Relaxed structures: GaP0.125Sb0.875/Cd0.625Mg0.375Se on GaSb(110)

Each layer is strained to the substrate's lattice, and an alloy is one quasirandom cell.

Bulk GaP0.125Sb0.875, strained in its (110) plane (16 Ga, 2 P and 14 Sb atoms), relaxed in r2SCAN+rVV10:
32
Lattice="8.6394 0 0 0 12.218 0 0 0 8.4621" pbc="T T T"
Ga 4.304 0.028 1.064
Sb 6.506 4.549 1.09
Sb 2.135 4.554 1.069
Ga 0.004 6.1 1.055
Ga 4.316 6.065 1.081
Sb 2.137 10.744 1.087
Sb 6.508 10.734 1.082
Ga 0.027 0.153 1.213
P 0.028 1.577 3.206
Sb 4.309 1.576 3.198
Ga 6.634 2.929 3.19
Sb 0.025 7.604 3.199
Sb 4.291 7.604 3.202
Ga 6.478 9.119 3.198
Ga 2.158 9.156 3.176
Ga 2.028 3.047 3.298
Ga 0.003 0.124 5.149
P 2.125 4.536 5.257
Sb 6.497 4.556 5.267
Ga 4.158 5.942 5.263
Ga 0.146 5.969 5.282
Sb 2.134 10.742 5.266
Sb 6.51 10.74 5.263
Ga 4.322 12.209 5.282
Ga 2.144 3.164 7.253
Sb 0.019 1.575 7.388
Sb 4.289 1.575 7.378
Ga 6.478 3.047 7.402
Sb 0.028 7.603 7.371
Sb 4.292 7.605 7.379
Ga 2.134 9.192 7.407
Ga 6.507 9.152 7.377

A superlattice of the two layers (20 Cd, 32 Ga, 12 Mg, 4 P, 28 Sb and 32 Se atoms), relaxed in r2SCAN:
128
Lattice="8.6394 0 0 0 12.218 0 0 0 33.8572" pbc="T T T"
Ga 0 6.234 1.038
Sb 2.113 10.864 1
Ga 4.308 0.091 1.092
Sb 2.128 4.694 1.129
Sb 6.512 4.69 1.066
Ga 4.321 6.169 1.109
Sb 6.524 10.86 1.064
Ga 0.014 0.234 1.313
Sb 4.302 1.775 3.134
Ga 2.155 9.375 3.146
P 0.028 1.772 3.208
Ga 6.634 3.126 3.199
Sb 0.026 7.802 3.151
Sb 4.285 7.806 3.162
Ga 6.477 9.317 3.203
Ga 2.022 3.252 3.353
Ga 0 0.303 5.139
Ga 4.32 0.183 5.227
Ga 4.153 6.13 5.227
Ga 0.144 6.155 5.242
P 2.124 4.725 5.292
Sb 6.492 4.743 5.276
Sb 2.134 10.925 5.263
Sb 6.504 10.922 5.275
Sb 4.287 1.755 7.344
Ga 2.142 3.346 7.275
Sb 0.024 7.793 7.338
Sb 4.289 7.792 7.348
Sb 0.013 1.761 7.369
Ga 6.473 3.233 7.412
Ga 6.5 9.34 7.387
Ga 2.133 9.379 7.409
Ga 4.299 0.209 9.494
Sb 2.132 4.747 9.538
Ga 0 6.293 9.49
Ga 4.313 6.258 9.516
Ga 0.016 0.332 9.639
Sb 6.501 4.741 9.562
Sb 2.131 10.927 9.558
Sb 6.5 10.913 9.558
P 0.022 1.762 11.616
Sb 4.307 1.758 11.628
Sb 0.02 7.794 11.64
Sb 4.285 7.795 11.639
Ga 6.629 3.118 11.668
Ga 2.153 9.349 11.665
Ga 6.471 9.308 11.689
Ga 2.026 3.228 11.753
Ga 8.638 0.33 13.546
Ga 4.321 0.19 13.72
P 2.127 4.732 13.709
Sb 6.493 4.762 13.748
Ga 4.151 6.148 13.704
Ga 0.151 6.169 13.729
Sb 2.128 10.941 13.766
Sb 6.509 10.935 13.759
Ga 2.156 3.296 15.649
Sb 0.02 1.744 15.769
Sb 4.282 1.73 15.84
Ga 6.466 3.186 15.843
Sb 0.03 7.742 15.843
Ga 6.467 9.206 15.77
Ga 2.167 9.273 15.832
Sb 4.283 7.694 15.867
Se 2.194 4.471 17.872
Se 6.471 10.518 17.906
Cd 0.009 12.125 17.853
Cd 4.308 12.149 17.944
Se 6.443 4.46 17.981
Cd 8.638 6.022 17.992
Se 2.164 10.526 17.977
Mg 4.316 5.942 18.059
Cd 2.169 2.871 20.047
Se 0.004 1.338 20.119
Cd 6.474 2.858 20.128
Cd 2.174 8.934 20.121
Cd 6.467 8.964 20.085
Se 4.318 1.316 20.226
Se 4.328 7.377 20.168
Se 8.633 7.438 20.234
Se 2.166 4.51 22.167
Se 6.483 4.52 22.212
Mg 0.006 5.922 22.289
Mg 4.322 5.933 22.287
Se 2.224 10.497 22.275
Se 6.425 10.5 22.261
Cd 0.007 11.977 22.253
Mg 4.322 11.992 22.266
Se 4.324 1.325 24.304
Cd 2.181 2.895 24.283
Cd 6.471 2.886 24.304
Se 0.006 7.521 24.304
Mg 2.178 8.931 24.316
Mg 6.472 8.933 24.307
Se 0.008 1.373 24.363
Se 4.324 7.468 24.361
Se 2.221 4.459 26.43
Se 6.429 4.465 26.431
Cd 0.007 5.942 26.449
Mg 4.324 5.951 26.449
Se 2.165 10.456 26.384
Se 6.486 10.453 26.383
Cd 0.007 12.007 26.497
Cd 4.326 12.009 26.468
Cd 2.181 8.941 28.546
Se 4.323 1.308 28.647
Cd 2.177 2.89 28.572
Cd 6.473 2.88 28.553
Se 4.323 7.366 28.594
Cd 6.469 8.94 28.552
Se 0.007 1.344 28.653
Se 0.007 7.423 28.653
Se 6.477 4.519 30.638
Se 2.171 4.507 30.684
Mg 0.006 5.896 30.713
Mg 4.323 5.925 30.724
Se 2.222 10.504 30.69
Se 6.426 10.503 30.699
Mg 4.324 11.991 30.707
Cd 0.004 11.98 30.808
Se 4.326 1.328 32.766
Cd 6.459 2.95 32.792
Se 0 7.527 32.753
Se 4.326 7.507 32.821
Mg 2.158 8.99 32.75
Mg 6.488 9.01 32.777
Se 8.633 1.394 32.933
Cd 2.181 2.937 32.854
